Relaxed surfaces of Sr4Co3O10 (P21/c)

Miller indices refer to the conventional cell with roughly a = 6.8 Å, b = 12.2 Å, c = 5.4 Å, beta = 112.6°. A slab's termination, or an adsorbate's site, needn't be the most stable one. Unless it was free, the lattice is the bulk crystal's, which may come from another functional.

A (010) slab with Co3Sr4O8 beyond the crystal's formula (Co18O58Sr24, net moment 26 μB), relaxed in r2SCAN:
100
Lattice="6.7902 0 0 -2.6156 9.9649 0 0 0 33.3417" pbc="T T F"
O -1.764 7.852 7.676
O 5.026 3.417 8.305
O 1.796 5.023 8.55
O 0.561 8.813 8.565
Co -1.155 9.121 8.601
O 6.406 0.061 8.716
Co 3.547 4.263 8.664
Sr 2.737 7.652 8.816
Sr 0.51 2.699 8.908
Sr -0.618 6.23 9.441
Sr 4.07 1.134 9.486
O 1.71 0.58 9.861
O 3.863 5.609 10.028
O 2.766 3.203 10.124
O -1.906 8.278 10.302
Co 2.135 4.95 10.454
Co -2.573 9.953 10.5
O 1.41 6.658 10.844
O 6.126 1.677 10.866
O 0.374 4.384 10.967
O 2.491 9.365 11.073
Sr 4.845 3.887 11.986
Sr 0.158 8.829 11.994
O 3.756 1.408 12.231
Sr 1.488 2.419 12.239
O -0.943 6.401 12.236
Sr 3.556 7.32 12.216
O 2.506 4.882 12.343
Co 5.402 0.709 12.399
Co 0.699 5.68 12.351
O -2.156 9.94 12.367
O 6.061 2.207 13.357
O 1.371 7.158 13.359
O 0.284 4.689 13.806
O 2.394 9.691 13.835
O 1.478 2.418 14.843
Co -0.387 3.196 14.793
O 3.568 7.398 14.841
Co 1.711 8.171 14.792
O 4.755 3.905 14.87
Sr 2.492 4.875 14.941
O 0.065 8.882 14.863
Sr -2.189 9.853 14.958
Sr -0.892 6.318 15.34
Sr 3.81 1.348 15.369
O 6.12 1.892 16.136
O 1.418 6.874 16.128
O 0.322 4.139 16.305
O 2.411 9.116 16.305
Co 1.041 2.495 16.671
Co 3.134 7.47 16.671
O 1.764 0.849 17.037
O 3.852 5.826 17.037
O 2.756 3.09 17.213
O -1.945 8.073 17.206
Sr 5.067 3.647 18.001
Sr 0.364 8.617 17.973
Sr 6.364 0.112 18.384
Sr 1.682 5.09 18.401
O 4.109 1.083 18.478
Co 2.463 1.794 18.55
O 0.607 2.567 18.5
O -0.581 6.06 18.472
Co 4.562 6.769 18.548
O 2.697 7.547 18.498
O 1.78 0.274 19.507
O 3.891 5.276 19.536
O 2.803 2.807 19.983
O -1.887 7.758 19.985
Co -1.227 9.256 20.943
O 6.331 0.025 20.975
Co 3.475 4.285 20.991
O 1.669 5.083 20.999
Sr 0.618 2.645 21.125
O 5.118 3.564 21.106
Sr 2.686 7.546 21.103
O 0.418 8.557 21.111
Sr 4.017 1.136 21.347
Sr -0.671 6.078 21.356
O 1.683 0.6 22.269
O 3.801 5.581 22.375
O 2.764 3.307 22.497
O -1.952 8.288 22.476
Co 6.747 0.012 22.841
Co 2.039 5.015 22.887
O 6.08 1.687 23.039
O 1.409 6.762 23.218
O 0.311 4.356 23.314
O 2.465 9.385 23.481
Sr 4.793 3.735 23.901
Sr 0.104 8.831 23.855
Sr 3.665 7.266 24.433
Sr 1.437 2.312 24.526
O -2.231 9.904 24.626
Co 5.33 0.844 24.74
Co 0.628 5.702 24.678
O 3.614 1.152 24.777
O 2.379 4.942 24.792
O -0.852 6.548 25.036
O 5.938 2.113 25.666

A (010) slab with O2 beyond the crystal's formula (Co12O42Sr16, net moment 20 μB), relaxed in r2SCAN:
70
Lattice="5.402 0 0 0.1547 12.5256 0 0 0 30.4225" pbc="T T F"
O 4.106 4.943 8.84
O 2.921 4.366 8.954
O 1.198 10.893 9.291
O 5.437 2.942 10.125
Co 5.366 4.653 10.244
O 5.477 6.528 10.247
O 2.98 9.121 10.186
Co 2.588 10.818 10.232
O 2.572 0.357 10.318
Sr 5.365 0.403 10.38
Sr 2.741 6.7 10.459
Sr 5.455 9.208 11.016
Sr 2.694 2.92 11.069
O 3.997 11.132 11.498
O 1.252 4.832 11.618
O 4.088 4.924 11.75
O 1.499 11.211 11.905
Co 5.441 6.175 12.1
Co 2.815 12.46 12.101
O 3.96 1.226 12.476
O 1.328 7.515 12.484
O 4.237 7.56 12.611
O 1.463 1.316 12.667
Sr 0.068 3.26 13.574
Sr 2.834 9.476 13.575
O 2.807 3.322 13.891
Sr 2.802 5.821 13.853
O 0.139 9.587 13.871
Sr 0.185 12.062 13.862
Co 2.783 1.526 14.001
O 0.121 5.801 13.961
Co 0.132 7.786 13.981
O 2.955 12.066 13.966
O 4.418 1.497 14.989
O 1.736 7.756 15.017
O 1.717 1.497 15.433
O 4.437 7.756 15.406
Co 0.082 1.526 16.421
Co 2.833 7.786 16.442
O 0.106 3.322 16.532
O 2.822 5.801 16.461
O 0.254 12.066 16.456
Sr 0.101 5.821 16.57
O 2.84 9.587 16.552
Sr 2.886 12.062 16.561
Sr 2.769 3.26 16.848
Sr 0.133 9.476 16.847
O 4.164 1.316 17.756
O 1.536 7.56 17.811
O 1.259 1.226 17.947
O 4.029 7.515 17.939
Co 2.74 6.175 18.323
Co 5.516 12.46 18.321
O 4.2 11.211 18.518
O 1.387 4.924 18.673
O 3.953 4.832 18.805
O 1.296 11.132 18.925
Sr 5.395 2.92 19.354
Sr 2.754 9.208 19.407
Sr 2.664 0.403 20.042
Sr 5.442 6.7 19.964
O 5.273 0.357 20.105
Co 2.665 4.653 20.179
O 2.776 6.528 20.175
O 0.279 9.121 20.237
Co 5.289 10.818 20.19
O 2.736 2.942 20.298
O 3.899 10.893 21.131
O 0.22 4.366 21.469
O 1.405 4.943 21.583

A (010) slab with O2 beyond the crystal's formula (Co12O42Sr16, net moment 18 μB), relaxed in r2SCAN:
70
Lattice="6.7902 0 0 -2.6156 9.9649 0 0 0 30.1725" pbc="T T F"
O 2.475 9.21 8.626
O 5.036 0.539 8.765
O 0.299 4.588 9.179
O 0.159 8.673 9.952
O 3.49 7.343 10.085
Co 1.789 8.145 10.097
O 1.5 2.411 10.194
Co -0.287 3.352 10.158
O 4.795 3.703 10.153
Sr 2.577 4.778 10.324
Sr -2.067 9.801 10.33
Sr -0.875 6.274 10.897
Sr 3.87 1.373 10.971
O 6.214 1.914 11.421
O 1.453 6.875 11.457
O 2.526 9.233 11.578
O 0.427 4.217 11.81
Co 3.157 7.498 11.95
Co 1.08 2.513 11.995
O 1.8 0.811 12.351
O 3.885 5.798 12.361
O 2.809 3.105 12.548
O -1.883 8.073 12.46
Sr 0.441 8.597 13.434
Sr 5.134 3.66 13.478
Sr 6.442 0.087 13.713
O 4.169 1.095 13.74
Sr 1.762 5.123 13.749
O -0.536 6.079 13.754
Co 4.6 6.792 13.849
O 2.775 7.582 13.821
Co 2.513 1.798 13.879
O 0.675 2.53 13.859
O 1.861 0.298 14.848
O 3.953 5.33 14.906
O 2.915 2.806 15.306
O -1.792 7.797 15.281
O 6.445 0.041 16.318
Co 3.539 4.311 16.337
O 1.715 5.086 16.348
Co -1.118 9.269 16.276
Sr 0.716 2.632 16.443
O 5.194 3.598 16.45
Sr 2.788 7.569 16.426
O 0.534 8.566 16.376
Sr 4.117 1.153 16.733
Sr -0.627 6.121 16.724
O 1.811 0.598 17.612
O 3.825 5.602 17.706
O 2.817 3.337 17.83
O -1.823 8.287 17.81
Co 0.08 0.015 18.166
Co 2.074 5.031 18.225
O 6.222 1.704 18.378
O 1.389 6.751 18.552
O 0.396 4.36 18.694
O 2.569 9.407 18.753
Sr 4.858 3.752 19.266
Sr 0.241 8.876 19.263
Sr 3.675 7.283 19.799
Sr 1.521 2.302 19.881
Co 5.441 0.843 20.049
O 3.729 1.225 20.008
Co 0.651 5.668 20.032
O -2.13 9.887 19.957
O 2.37 4.946 20.107
O -1.035 5.987 20.16
O 6.037 2.085 21.005
O 0.833 6.934 21.443
O 1.807 7.818 21.39

A (010) slab with Co3Sr4O8 beyond the crystal's formula (Co9O28Sr12, net moment 13 μB), relaxed in r2SCAN:
49
Lattice="5.402 0 0 -2.6237 6.2628 0 0 0 31.4566" pbc="T T F"
O -0.137 2.967 7.353
O 2.664 0.306 7.617
Co 0.036 4.664 7.713
Sr 0.021 0.585 8.008
Sr 2.805 2.974 8.6
O 1.39 4.908 9.08
O -1.237 4.943 9.18
Co 0.098 6.211 9.523
O 4.011 1.285 9.924
O 1.501 1.342 10.044
Sr 0.14 3.285 11.106
O 2.859 3.344 11.294
Sr 2.858 5.809 11.267
Co 2.822 1.543 11.43
O 0.171 5.84 11.407
O 4.439 1.487 12.42
O 1.739 1.557 12.868
Co 0.093 1.582 13.851
O 0.104 3.38 13.907
O 2.882 5.833 13.902
Sr 0.136 5.846 14
Sr 2.788 3.269 14.408
O 4.187 1.35 15.19
O 1.239 1.304 15.362
Co 0 0 15.728
O 1.539 4.959 16.094
O -1.408 4.913 16.266
Sr -0.009 2.994 17.048
Sr 2.642 0.417 17.456
O 2.674 2.882 17.549
O -0.103 0.43 17.554
Co 2.686 4.681 17.606
O 1.04 4.706 18.589
O -1.66 4.775 19.037
O 2.608 0.423 20.05
Co -0.043 4.719 20.027
Sr -0.08 0.453 20.19
O -0.081 2.919 20.162
Sr 2.638 2.978 20.351
O 1.278 4.921 21.413
O -1.233 4.977 21.532
Co 2.68 0.052 21.934
O 4.016 1.32 22.277
O 1.389 1.355 22.377
Sr -0.026 3.289 22.857
Sr 2.758 5.678 23.448
Co 2.742 1.598 23.743
O 0.115 5.956 23.84
O 2.915 3.295 24.103

A (010) slab with Co2O2 beyond the crystal's formula (Co14O42Sr16, net moment 26 μB), relaxed in r2SCAN:
72
Lattice="6.7902 0 0 -2.6156 9.9649 0 0 0 30.4225" pbc="T T F"
O 3.823 5.285 7.941
Co 5.236 4.58 8.469
O 0.157 4.714 9.122
O 2.433 9.697 9.288
O 4.801 3.548 9.994
Sr 2.531 5.002 10.072
O 1.525 2.501 10.242
Co 1.835 8.437 10.224
O 0.121 8.766 10.234
Co -0.173 3.253 10.255
O 3.673 7.526 10.324
Sr -2.066 9.842 10.39
Sr 3.886 1.38 10.991
Sr -0.751 6.447 11.063
O 6.266 1.971 11.533
O 1.583 6.996 11.474
O 0.475 4.312 11.824
O 2.61 9.266 11.916
Co 1.153 2.61 12.092
Co 3.264 7.567 12.098
O 3.972 5.879 12.448
O 1.869 0.9 12.47
O 2.884 3.152 12.634
O -1.799 8.151 12.671
Sr 5.214 3.695 13.575
Sr 0.524 8.707 13.558
Sr 1.83 5.16 13.793
Sr 6.541 0.191 13.866
O 4.245 1.169 13.878
O -0.452 6.15 13.866
Co 2.586 1.868 13.985
O 0.756 2.633 13.95
Co 4.684 6.844 13.989
O 2.839 7.583 13.96
O 1.944 0.378 15.004
O 4.013 5.348 14.967
O 2.975 2.865 15.421
O -1.722 7.844 15.423
Co 3.637 4.356 16.405
O 1.8 5.092 16.441
Co -1.071 9.339 16.434
O 6.497 0.142 16.463
O 5.295 3.658 16.517
Sr 2.875 7.658 16.547
Sr 0.791 2.673 16.607
O 0.583 8.642 16.554
Sr 4.158 1.21 16.83
Sr -0.51 6.208 16.849
O 3.951 5.657 17.728
O 1.835 0.662 17.78
O 2.932 3.385 17.948
O -1.796 8.376 17.948
Co 0.104 0.121 18.321
Co 2.225 5.072 18.302
O 1.57 6.771 18.494
O 6.217 1.823 18.583
O 0.541 4.503 18.925
O 2.603 9.446 18.882
Sr 4.995 3.955 19.338
Sr 0.226 8.853 19.42
Sr 3.68 7.348 20.018
O 2.632 5.03 20.076
O 0.477 0.015 20.17
Co 5.568 0.765 20.156
Co 0.792 5.941 20.18
O -0.923 6.271 20.168
Sr 1.483 2.51 20.334
O 3.752 1.062 20.416
O 1.389 7.198 21.12
O 5.898 2.229 21.286
Co 4.187 2.099 21.937
O 2.77 2.796 22.468
